Relaxed structures from a DFT study of gaseous pyrazole

They can include metastable forms and fragments. An ion may have rearranged or come apart. Learned potentials proposed many of the starting structures.

The neutral form of the molecule with SMILES c1cn[nH]c1 (3 C, 4 H and 2 N atoms, singlet), relaxed in ωB97X-D3(BJ):
9
pbc="F F F"
C 0.565 -0.842 0.053
C 1.141 0.444 -0.047
N 0.217 1.391 -0.103
N -0.946 0.729 -0.04
C -0.79 -0.611 0.054
H 1.066 -1.794 0.116
H 2.187 0.714 -0.079
H -1.806 1.248 -0.065
H -1.635 -1.28 0.112

The cation of the molecule with SMILES c1cn[nH]c1 (3 C, 4 H and 2 N atoms, charge +1, doublet), relaxed in ωB97X-D3(BJ):
9
pbc="F F F"
C 0.599 -0.789 -0.275
C 1.147 0.51 -0.088
N 0.225 1.366 0.259
N -0.971 0.632 0.305
C -0.819 -0.619 0.008
H 1.092 -1.708 -0.56
H 2.175 0.825 -0.198
H -1.822 1.123 0.558
H -1.627 -1.34 -0.008

The neutral form of the molecule with SMILES C1=C[N]N=C1 (3 C, 3 H and 2 N atoms, doublet), relaxed in ωB97X-D3(BJ):
8
pbc="F F F"
C 0.148 0.777 -0.078
C 1.052 -0.26 0.059
N 0.36 -1.499 0.17
N -0.886 -1.269 0.109
C -1.076 0.134 -0.046
H 0.348 1.83 -0.184
H 2.133 -0.246 0.088
H -2.078 0.533 -0.119

The cation of the molecule with SMILES C1=C[N]N=C1 (3 C, 3 H and 2 N atoms, charge +1, triplet), relaxed in ωB97X-D3(BJ):
8
pbc="F F F"
C 0.19 -0.751 -0.12
C 1.068 0.303 0.087
N 0.233 1.475 0.255
N -0.909 1.2 0.171
C -1.09 -0.217 -0.073
H 0.452 -1.786 -0.284
H 2.143 0.399 0.14
H -2.087 -0.621 -0.175

The anion of the molecule with SMILES C1=C[N]N=C1 (3 C, 3 H and 2 N atoms, charge -1, singlet), relaxed in ωB97X-D3(BJ):
8
pbc="F F F"
C 0.181 0.758 -0.088
C 1.041 -0.341 0.037
N 0.341 -1.481 0.17
N -0.975 -1.169 0.137
C -1.084 0.161 -0.016
H 0.432 1.804 -0.209
H 2.127 -0.361 0.037
H -2.062 0.629 -0.068
